Relaxed surfaces of ZnSc5Nb6O24 (P-1)

Miller indices refer to the conventional cell with roughly a = 14.9 Å, b = 7.7 Å, c = 9.1 Å, alpha = 95.0°, beta = 82.3°, gamma = 125.5°. A slab's termination, or an adsorbate's site, needn't be the most stable one. Unless it was free, the lattice is the bulk crystal's, which may come from another functional.

A (2-11) slab (24 Nb, 96 O, 20 Sc and 4 Zn atoms, net moment 4 μB), relaxed in r2SCAN:
144
Lattice="11.3515 0 0 5.0135 12.9309 0 0 0 25.0768" pbc="T T F"
O 3.076 0.114 6.214
O 10.601 1.027 6.215
O 3.865 3.048 6.208
O 12.29 4.57 6.232
O 8.438 5.205 6.207
O 5.583 6.6 6.208
O 13.102 7.469 6.217
O 14.821 11.02 6.188
O 10.191 8.814 6.273
O 6.368 9.517 6.256
O 10.978 11.804 6.287
O 7.641 2.235 6.358
Sc 4.686 4.82 6.833
Sc 9.308 7.006 6.789
Sc 14.001 9.247 6.804
Zn 6.819 0.541 6.875
Sc 11.496 2.781 6.876
Sc 7.208 11.309 6.881
Nb 3.505 1.57 7.272
Nb 12.695 6.034 7.304
Nb 5.953 8.038 7.294
Nb 10.621 10.315 7.303
Nb 15.17 12.5 7.257
Nb 8.076 3.796 7.358
O 1.629 1.937 7.836
O 9.945 3.489 7.839
O 3.216 5.64 7.827
O 4.1 8.417 7.827
O 12.496 9.99 7.796
O 5.696 12.099 7.819
O 5.354 1.281 7.874
O 6.191 4.122 7.867
O 10.793 6.341 7.852
O 7.871 7.782 7.867
O 8.721 10.517 7.888
O 13.32 12.769 7.86
O 3.035 0.199 8.989
O 10.63 0.874 8.996
O 7.654 2.454 9.044
O 3.898 3 9.011
O 12.245 4.563 8.991
O 8.492 5.18 8.996
O 5.542 6.74 9.013
O 13.129 7.312 9.022
O 6.38 9.493 9.04
O 14.768 11.03 9.001
O 10.278 8.865 9.051
O 10.966 11.496 9.067
Nb 1.154 0.555 9.477
Nb 5.756 2.71 9.51
Nb 10.392 4.897 9.528
Nb 3.625 7.022 9.5
Nb 8.186 9.194 9.51
Nb 12.908 11.277 9.506
Sc 9.14 1.622 10.2
Sc 2.363 3.777 10.22
Sc 7.018 5.954 10.22
Sc 4.871 10.284 10.248
Sc 9.541 12.423 10.21
Zn 11.719 8.018 10.304
O 1.352 2.005 10.607
O 10.158 3.402 10.593
O 5.951 4.192 10.644
O 3.479 5.53 10.624
O 8.114 7.716 10.642
O 3.843 8.504 10.631
O 12.744 9.832 10.63
O 8.48 10.642 10.643
O 5.992 11.996 10.625
O 5.589 1.233 10.661
O 10.567 6.335 10.691
O 13.069 12.776 10.654
O 3.26 0.169 11.895
O 10.363 0.949 11.872
O 7.89 2.294 11.884
O 3.632 3.095 11.921
O 12.505 4.455 11.891
O 8.256 5.288 11.908
O 5.783 6.635 11.902
O 12.929 7.368 11.933
O 10.394 8.792 11.921
O 6.147 9.573 11.904
O 10.758 11.746 11.924
O 15.025 10.94 11.955
Zn 11.392 2.753 12.221
Sc 6.888 0.52 12.336
Sc 4.71 4.881 12.325
Sc 13.954 9.138 12.304
Sc 7.204 11.327 12.322
Sc 9.383 7.024 12.368
Nb 3.549 1.607 13.044
Nb 8.087 3.782 13.01
Nb 12.718 5.896 13.049
Nb 10.557 10.246 13.043
Nb 15.221 12.479 13.044
Nb 5.971 8.1 13.071
O 5.346 1.279 13.523
O 1.467 1.924 13.512
O 9.958 3.484 13.452
O 6.178 4.069 13.505
O 4.064 8.354 13.522
O 12.49 9.961 13.488
O 8.693 10.595 13.521
O 5.796 12.237 13.477
O 3.233 5.594 13.55
O 7.828 7.759 13.559
O 10.884 6.354 13.675
O 13.396 12.843 13.657
O 3.028 0.269 14.667
O 10.623 0.771 14.741
O 7.604 2.395 14.662
O 3.871 3.007 14.694
O 12.265 4.383 14.685
O 8.518 5.096 14.697
O 5.543 6.694 14.693
O 13.151 7.275 14.722
O 10.087 8.874 14.667
O 6.39 9.516 14.683
O 14.781 10.876 14.7
O 11.051 11.581 14.731
Nb 5.786 2.802 15.249
Nb 10.344 4.542 15.246
Nb 1.135 0.471 15.276
Nb 3.667 7.036 15.271
Nb 8.235 9.263 15.272
Nb 12.851 10.992 15.293
Sc 11.422 7.706 15.534
Sc 8.938 1.279 15.579
Sc 7.093 6.021 15.682
Zn 4.93 10.214 15.746
Sc 9.576 12.462 15.673
Sc 2.43 3.799 15.764
O 9.892 3.085 16.243
O 5.443 1.298 16.296
O 1.57 1.965 16.299
O 6.177 4.244 16.312
O 7.937 7.77 16.336
O 4.094 8.505 16.288
O 12.384 9.543 16.263
O 8.673 10.73 16.311
O 5.761 11.917 16.285
O 3.289 5.565 16.354
O 10.713 5.997 16.363
O 13.283 12.46 16.388

A (2-11) slab with H added as an adsorbate (1 H, 24 Nb, 96 O, 20 Sc and 4 Zn atoms, net moment 3 μB), relaxed in r2SCAN with the first 48 atoms held:
145
Lattice="11.3515 0 0 5.0135 12.9309 0 0 0 25.0768" pbc="T T F"
O 3.076 0.114 6.214
O 10.601 1.027 6.215
O 3.865 3.048 6.208
O 12.29 4.57 6.232
O 8.438 5.205 6.207
O 5.583 6.6 6.208
O 13.102 7.469 6.217
O 14.821 11.02 6.188
O 10.191 8.814 6.273
O 6.368 9.517 6.256
O 10.978 11.804 6.287
O 7.641 2.235 6.358
Sc 4.686 4.82 6.833
Sc 9.308 7.006 6.789
Sc 14.001 9.247 6.804
Zn 6.819 0.541 6.875
Sc 11.496 2.781 6.876
Sc 7.208 11.309 6.881
Nb 3.505 1.57 7.272
Nb 12.695 6.034 7.304
Nb 5.953 8.038 7.294
Nb 10.621 10.315 7.303
Nb 15.17 12.5 7.257
Nb 8.076 3.796 7.358
O 1.629 1.937 7.836
O 9.945 3.489 7.839
O 3.216 5.64 7.827
O 4.1 8.417 7.827
O 12.496 9.99 7.796
O 5.696 12.099 7.819
O 5.354 1.281 7.874
O 6.191 4.122 7.867
O 10.793 6.341 7.852
O 7.871 7.782 7.867
O 8.721 10.517 7.888
O 13.32 12.769 7.86
O 3.035 0.199 8.989
O 10.63 0.874 8.996
O 7.654 2.454 9.044
O 3.898 3 9.011
O 12.245 4.563 8.991
O 8.492 5.18 8.996
O 5.542 6.74 9.013
O 13.129 7.312 9.022
O 6.38 9.493 9.04
O 14.768 11.03 9.001
O 10.278 8.865 9.051
O 10.966 11.496 9.067
Nb 1.155 0.555 9.479
Nb 5.754 2.709 9.51
Nb 10.392 4.9 9.527
Nb 3.626 7.021 9.501
Nb 8.185 9.192 9.512
Nb 12.908 11.277 9.505
Sc 9.14 1.633 10.187
Sc 2.365 3.78 10.219
Sc 7.015 5.952 10.225
Sc 4.874 10.28 10.248
Sc 9.536 12.417 10.212
Zn 11.723 8.018 10.3
O 1.355 2.005 10.607
O 10.161 3.407 10.599
O 5.951 4.187 10.647
O 3.481 5.531 10.627
O 8.12 7.71 10.639
O 3.84 8.503 10.633
O 12.748 9.84 10.643
O 8.478 10.641 10.643
O 5.987 12 10.632
O 13.079 12.782 10.643
O 5.59 1.227 10.655
O 10.571 6.337 10.685
O 3.261 0.162 11.901
O 10.361 0.972 11.867
O 7.898 2.291 11.89
O 3.632 3.094 11.918
O 12.508 4.46 11.892
O 8.269 5.272 11.908
O 5.791 6.629 11.898
O 12.924 7.372 11.942
O 10.408 8.788 11.918
O 6.156 9.569 11.884
O 10.768 11.74 11.921
O 15.046 10.924 11.977
Zn 11.391 2.771 12.231
Sc 6.888 0.517 12.324
Sc 4.717 4.885 12.334
Sc 13.951 9.127 12.314
Sc 7.199 11.319 12.338
Sc 9.378 7.021 12.369
Nb 3.546 1.609 13.039
Nb 8.104 3.776 13.017
Nb 10.576 10.238 13.036
Nb 15.212 12.49 13.005
Nb 12.72 5.895 13.054
Nb 5.958 8.108 13.065
O 5.349 1.298 13.508
O 1.455 1.92 13.513
O 9.965 3.475 13.491
O 6.195 4.064 13.512
O 3.229 5.591 13.549
O 7.835 7.743 13.549
O 4.078 8.365 13.523
O 12.514 9.987 13.539
O 8.71 10.575 13.5
O 5.785 12.262 13.479
O 13.376 12.712 13.589
O 10.876 6.331 13.667
O 6.421 9.523 14.637
O 3.022 0.261 14.669
O 7.614 2.361 14.673
O 3.868 3.005 14.685
O 12.268 4.412 14.697
O 8.526 5.109 14.702
O 5.541 6.684 14.683
O 13.161 7.3 14.731
O 10.112 8.871 14.663
O 10.996 11.622 14.738
O 10.566 0.729 14.8
O 14.877 11.022 14.929
Nb 5.778 2.781 15.243
Nb 8.248 9.234 15.245
Nb 1.13 0.461 15.288
Nb 10.367 4.634 15.252
Nb 3.674 7.021 15.288
Nb 12.77 11.114 15.311
H 15.094 11.824 15.441
Sc 11.478 7.794 15.579
Sc 8.987 1.445 15.711
Sc 7.08 6.008 15.674
Sc 9.52 12.46 15.724
Sc 2.429 3.792 15.766
Zn 5.048 10.069 15.866
O 5.398 1.304 16.308
O 1.557 1.971 16.296
O 9.927 3.194 16.309
O 6.183 4.22 16.308
O 7.915 7.762 16.326
O 12.361 9.653 16.299
O 8.664 10.697 16.307
O 5.802 11.93 16.316
O 3.287 5.543 16.357
O 10.734 6.082 16.368
O 4.114 8.432 16.354
O 13.222 12.588 16.369

A (2-11) slab with H added as an adsorbate (1 H, 24 Nb, 96 O, 20 Sc and 4 Zn atoms, net moment 3 μB), relaxed in r2SCAN with the first 48 atoms held:
145
Lattice="11.3515 0 0 5.0135 12.9309 0 0 0 25.0768" pbc="T T F"
O 3.076 0.114 6.214
O 10.601 1.027 6.215
O 3.865 3.048 6.208
O 12.29 4.57 6.232
O 8.438 5.205 6.207
O 5.583 6.6 6.208
O 13.102 7.469 6.217
O 14.821 11.02 6.188
O 10.191 8.814 6.273
O 6.368 9.517 6.256
O 10.978 11.804 6.287
O 7.641 2.235 6.358
Sc 4.686 4.82 6.833
Sc 9.308 7.006 6.789
Sc 14.001 9.247 6.804
Zn 6.819 0.541 6.875
Sc 11.496 2.781 6.876
Sc 7.208 11.309 6.881
Nb 3.505 1.57 7.272
Nb 12.695 6.034 7.304
Nb 5.953 8.038 7.294
Nb 10.621 10.315 7.303
Nb 15.17 12.5 7.257
Nb 8.076 3.796 7.358
O 1.629 1.937 7.836
O 9.945 3.489 7.839
O 3.216 5.64 7.827
O 4.1 8.417 7.827
O 12.496 9.99 7.796
O 5.696 12.099 7.819
O 5.354 1.281 7.874
O 6.191 4.122 7.867
O 10.793 6.341 7.852
O 7.871 7.782 7.867
O 8.721 10.517 7.888
O 13.32 12.769 7.86
O 3.035 0.199 8.989
O 10.63 0.874 8.996
O 7.654 2.454 9.044
O 3.898 3 9.011
O 12.245 4.563 8.991
O 8.492 5.18 8.996
O 5.542 6.74 9.013
O 13.129 7.312 9.022
O 6.38 9.493 9.04
O 14.768 11.03 9.001
O 10.278 8.865 9.051
O 10.966 11.496 9.067
Nb 1.154 0.558 9.473
Nb 5.757 2.71 9.511
Nb 10.391 4.894 9.531
Nb 3.625 7.018 9.493
Nb 8.186 9.197 9.51
Nb 12.908 11.277 9.507
Sc 9.141 1.614 10.208
Sc 2.362 3.777 10.221
Sc 7.017 5.958 10.222
Sc 4.872 10.289 10.244
Sc 9.543 12.427 10.205
Zn 11.717 8.017 10.303
O 1.348 2.004 10.607
O 10.156 3.397 10.598
O 5.953 4.194 10.645
O 3.478 5.532 10.625
O 8.12 7.718 10.64
O 3.846 8.505 10.622
O 12.747 9.831 10.63
O 8.484 10.644 10.643
O 5.991 12 10.625
O 5.589 1.236 10.665
O 10.568 6.334 10.69
O 13.066 12.773 10.662
O 3.26 0.171 11.889
O 10.344 0.931 11.899
O 7.886 2.293 11.884
O 3.634 3.101 11.916
O 12.493 4.453 11.891
O 8.265 5.289 11.902
O 5.8 6.636 11.904
O 12.929 7.362 11.93
O 10.391 8.798 11.924
O 6.151 9.575 11.893
O 10.765 11.749 11.916
O 15.033 10.933 11.958
Zn 11.379 2.74 12.229
Sc 6.891 0.521 12.349
Sc 4.712 4.895 12.323
Sc 13.979 9.113 12.282
Sc 7.185 11.334 12.313
Sc 9.373 7.031 12.368
Nb 3.546 1.612 13.033
Nb 8.077 3.788 13.001
Nb 12.725 5.888 13.048
Nb 10.522 10.261 13.036
Nb 5.965 8.113 13.076
Nb 15.227 12.449 13.073
O 5.344 1.279 13.526
O 1.473 1.932 13.496
O 9.946 3.468 13.474
O 6.178 4.077 13.503
O 4.073 8.327 13.499
O 12.493 9.935 13.481
O 8.686 10.616 13.515
O 5.794 12.232 13.493
O 3.218 5.566 13.553
O 7.84 7.763 13.564
O 10.879 6.37 13.69
O 13.387 12.836 13.7
O 7.597 2.408 14.647
O 3.031 0.285 14.656
O 3.878 3.009 14.691
O 12.248 4.409 14.684
O 8.517 5.112 14.687
O 5.547 6.699 14.702
O 13.155 7.287 14.716
O 10.088 8.899 14.669
O 6.39 9.526 14.667
O 11.074 11.595 14.692
O 10.638 0.789 14.752
O 14.767 10.956 14.758
Nb 5.774 2.797 15.249
Nb 10.343 4.581 15.238
Nb 12.91 10.943 15.157
Nb 1.151 0.487 15.299
Nb 3.674 7.059 15.288
Nb 8.219 9.26 15.267
Sc 11.413 7.698 15.493
Sc 8.993 1.401 15.551
Sc 9.583 12.456 15.625
Sc 2.437 3.833 15.746
Sc 7.089 6.024 15.683
Zn 4.934 10.229 15.765
O 12.448 9.585 16.226
O 5.452 1.286 16.297
O 1.579 2.011 16.293
O 9.884 3.127 16.262
O 6.184 4.233 16.314
O 7.928 7.777 16.344
O 4.083 8.5 16.312
O 8.686 10.735 16.292
O 5.808 11.967 16.324
O 3.289 5.575 16.362
O 10.694 6.027 16.367
O 13.19 12.608 16.475
H 12.812 12.559 17.358

A (2-11) slab with H added as an adsorbate (1 H, 24 Nb, 96 O, 20 Sc and 4 Zn atoms, net moment 3 μB), relaxed in r2SCAN with the first 48 atoms held:
145
Lattice="11.3515 0 0 5.0135 12.9309 0 0 0 25.0768" pbc="T T F"
O 3.076 0.114 6.214
O 10.601 1.027 6.215
O 3.865 3.048 6.208
O 12.29 4.57 6.232
O 8.438 5.205 6.207
O 5.583 6.6 6.208
O 13.102 7.469 6.217
O 14.821 11.02 6.188
O 10.191 8.814 6.273
O 6.368 9.517 6.256
O 10.978 11.804 6.287
O 7.641 2.235 6.358
Sc 4.686 4.82 6.833
Sc 9.308 7.006 6.789
Sc 14.001 9.247 6.804
Zn 6.819 0.541 6.875
Sc 11.496 2.781 6.876
Sc 7.208 11.309 6.881
Nb 3.505 1.57 7.272
Nb 12.695 6.034 7.304
Nb 5.953 8.038 7.294
Nb 10.621 10.315 7.303
Nb 15.17 12.5 7.257
Nb 8.076 3.796 7.358
O 1.629 1.937 7.836
O 9.945 3.489 7.839
O 3.216 5.64 7.827
O 4.1 8.417 7.827
O 12.496 9.99 7.796
O 5.696 12.099 7.819
O 5.354 1.281 7.874
O 6.191 4.122 7.867
O 10.793 6.341 7.852
O 7.871 7.782 7.867
O 8.721 10.517 7.888
O 13.32 12.769 7.86
O 3.035 0.199 8.989
O 10.63 0.874 8.996
O 7.654 2.454 9.044
O 3.898 3 9.011
O 12.245 4.563 8.991
O 8.492 5.18 8.996
O 5.542 6.74 9.013
O 13.129 7.312 9.022
O 6.38 9.493 9.04
O 14.768 11.03 9.001
O 10.278 8.865 9.051
O 10.966 11.496 9.067
Nb 1.156 0.557 9.484
Nb 5.755 2.713 9.509
Nb 10.394 4.902 9.524
Nb 3.625 7.026 9.51
Nb 8.183 9.19 9.501
Nb 12.911 11.278 9.5
Sc 9.155 1.633 10.212
Sc 2.366 3.789 10.222
Sc 7.004 5.935 10.225
Sc 4.872 10.29 10.239
Sc 9.536 12.406 10.207
Zn 11.729 8.036 10.304
O 1.362 2.009 10.61
O 10.161 3.414 10.61
O 8.1 7.705 10.622
O 3.839 8.509 10.627
O 12.743 9.84 10.639
O 8.473 10.632 10.648
O 6.004 12.002 10.632
O 13.072 12.792 10.622
O 5.569 1.228 10.652
O 5.938 4.184 10.661
O 3.479 5.545 10.66
O 10.573 6.357 10.657
O 3.26 0.153 11.928
O 10.354 0.951 11.912
O 7.892 2.304 11.901
O 3.663 3.106 11.908
O 12.5 4.469 11.875
O 8.254 5.278 11.918
O 5.791 6.623 11.917
O 10.39 8.809 11.933
O 6.146 9.571 11.881
O 15.038 10.946 11.91
O 10.755 11.735 11.907
O 12.94 7.382 11.954
Zn 11.341 2.774 12.25
Sc 6.875 0.511 12.283
Sc 9.356 7.048 12.314
Sc 13.938 9.166 12.326
Sc 7.23 11.288 12.326
Sc 4.715 4.891 12.372
Nb 3.598 1.622 13.02
Nb 8.1 3.782 13.035
Nb 12.646 5.903 13.04
Nb 5.978 8.114 13.064
Nb 10.596 10.255 13.07
Nb 15.173 12.435 13.051
O 1.493 1.944 13.419
O 5.393 1.289 13.501
O 9.942 3.505 13.526
O 6.192 4.074 13.547
O 7.846 7.804 13.523
O 4.061 8.336 13.489
O 12.478 9.949 13.53
O 5.805 12.214 13.5
O 10.801 6.254 13.55
O 8.72 10.646 13.573
O 13.339 12.736 13.552
O 3.153 5.424 13.692
O 6.392 9.535 14.649
O 3.032 0.338 14.725
O 10.622 0.83 14.736
O 7.655 2.387 14.717
O 3.919 2.936 14.675
O 12.218 4.533 14.689
O 5.528 6.731 14.696
O 13.138 7.349 14.717
O 10.11 8.869 14.701
O 14.803 11.009 14.682
O 11.078 11.632 14.722
O 8.489 5.141 14.759
Nb 1.136 0.402 15.151
Nb 5.807 2.706 15.271
Nb 10.36 4.8 15.258
Nb 3.677 7.21 15.277
Nb 8.217 9.21 15.264
Nb 12.968 11.242 15.284
Sc 2.623 4.172 15.454
Sc 9.098 1.541 15.723
Sc 6.996 5.963 15.731
Sc 11.589 8.048 15.69
Zn 4.93 10.277 15.716
Sc 9.564 12.368 15.677
O 1.439 2.201 16.133
O 5.418 1.22 16.299
O 10.103 3.281 16.33
O 6.128 4.164 16.349
O 10.756 6.26 16.325
O 7.851 7.732 16.322
O 4.08 8.611 16.333
O 12.502 9.792 16.325
O 8.662 10.657 16.337
O 5.829 11.996 16.295
H 11.919 2.575 16.383
O 3.368 5.737 16.396
O 13.301 12.726 16.36

A (2-11) slab with H added as an adsorbate (1 H, 24 Nb, 96 O, 20 Sc and 4 Zn atoms, net moment 3 μB), relaxed in r2SCAN with the first 48 atoms held:
145
Lattice="11.3515 0 0 5.0135 12.9309 0 0 0 25.0768" pbc="T T F"
O 3.076 0.114 6.214
O 10.601 1.027 6.215
O 3.865 3.048 6.208
O 12.29 4.57 6.232
O 8.438 5.205 6.207
O 5.583 6.6 6.208
O 13.102 7.469 6.217
O 14.821 11.02 6.188
O 10.191 8.814 6.273
O 6.368 9.517 6.256
O 10.978 11.804 6.287
O 7.641 2.235 6.358
Sc 4.686 4.82 6.833
Sc 9.308 7.006 6.789
Sc 14.001 9.247 6.804
Zn 6.819 0.541 6.875
Sc 11.496 2.781 6.876
Sc 7.208 11.309 6.881
Nb 3.505 1.57 7.272
Nb 12.695 6.034 7.304
Nb 5.953 8.038 7.294
Nb 10.621 10.315 7.303
Nb 15.17 12.5 7.257
Nb 8.076 3.796 7.358
O 1.629 1.937 7.836
O 9.945 3.489 7.839
O 3.216 5.64 7.827
O 4.1 8.417 7.827
O 12.496 9.99 7.796
O 5.696 12.099 7.819
O 5.354 1.281 7.874
O 6.191 4.122 7.867
O 10.793 6.341 7.852
O 7.871 7.782 7.867
O 8.721 10.517 7.888
O 13.32 12.769 7.86
O 3.035 0.199 8.989
O 10.63 0.874 8.996
O 7.654 2.454 9.044
O 3.898 3 9.011
O 12.245 4.563 8.991
O 8.492 5.18 8.996
O 5.542 6.74 9.013
O 13.129 7.312 9.022
O 6.38 9.493 9.04
O 14.768 11.03 9.001
O 10.278 8.865 9.051
O 10.966 11.496 9.067
Nb 1.156 0.556 9.477
Nb 5.756 2.712 9.513
Nb 10.392 4.9 9.527
Nb 3.624 7.025 9.506
Nb 8.185 9.194 9.508
Nb 12.909 11.277 9.502
Sc 9.148 1.621 10.212
Sc 2.362 3.781 10.22
Sc 7.009 5.944 10.222
Sc 4.873 10.29 10.236
Sc 9.543 12.42 10.207
Zn 11.724 8.025 10.306
O 1.348 2.008 10.609
O 10.157 3.404 10.596
O 3.474 5.538 10.648
O 8.106 7.713 10.636
O 3.843 8.51 10.624
O 12.748 9.834 10.63
O 8.48 10.641 10.64
O 5.997 12.001 10.624
O 13.077 12.778 10.649
O 5.584 1.235 10.663
O 5.938 4.189 10.654
O 10.573 6.342 10.682
O 3.273 0.156 11.892
O 10.346 0.948 11.934
O 7.89 2.3 11.883
O 3.636 3.094 11.911
O 12.488 4.458 11.885
O 8.262 5.289 11.897
O 5.784 6.623 11.905
O 12.955 7.368 11.936
O 10.395 8.798 11.93
O 6.149 9.575 11.877
O 15.036 10.953 11.934
O 10.772 11.748 11.903
Zn 11.368 2.756 12.214
Sc 6.908 0.512 12.325
Sc 9.365 7.041 12.348
Sc 13.949 9.151 12.315
Sc 7.208 11.318 12.322
Sc 4.689 4.885 12.353
Nb 3.597 1.597 13.022
Nb 8.095 3.789 13.007
Nb 12.67 5.903 13.045
Nb 5.968 8.108 13.049
Nb 10.585 10.263 13.041
Nb 15.217 12.431 13.078
O 5.38 1.259 13.515
O 1.48 1.9 13.483
O 9.952 3.492 13.479
O 6.185 4.085 13.502
O 4.07 8.333 13.49
O 12.487 9.974 13.484
O 8.706 10.619 13.513
O 5.819 12.3 13.477
O 10.862 6.388 13.641
O 7.832 7.783 13.555
O 3.158 5.447 13.663
O 13.397 12.87 13.676
O 3.93 2.991 14.649
O 6.391 9.575 14.615
O 3.062 0.322 14.676
O 7.618 2.425 14.665
O 12.198 4.456 14.66
O 8.503 5.137 14.692
O 5.538 6.731 14.695
O 13.158 7.315 14.703
O 10.082 8.923 14.71
O 14.789 10.987 14.695
O 11.068 11.598 14.71
O 10.665 0.758 14.863
Nb 1.19 0.694 15.207
Nb 8.218 9.292 15.236
Nb 5.806 2.819 15.253
Nb 10.32 4.61 15.268
Nb 3.68 7.151 15.286
Nb 12.925 11.09 15.293
Sc 2.55 4.07 15.532
Sc 8.933 1.331 15.62
Sc 11.469 7.809 15.563
Sc 7.077 6.049 15.686
Zn 4.903 10.233 15.661
Sc 9.632 12.493 15.651
O 1.62 2.172 16.164
O 5.456 1.319 16.298
O 9.874 3.151 16.271
O 6.169 4.272 16.313
O 7.882 7.83 16.323
O 4.089 8.566 16.33
O 12.44 9.618 16.251
O 8.545 10.817 16.294
O 6.015 11.952 16.335
O 3.333 5.683 16.394
O 10.701 6.089 16.351
O 13.191 12.572 16.407
H 6.884 11.546 16.556
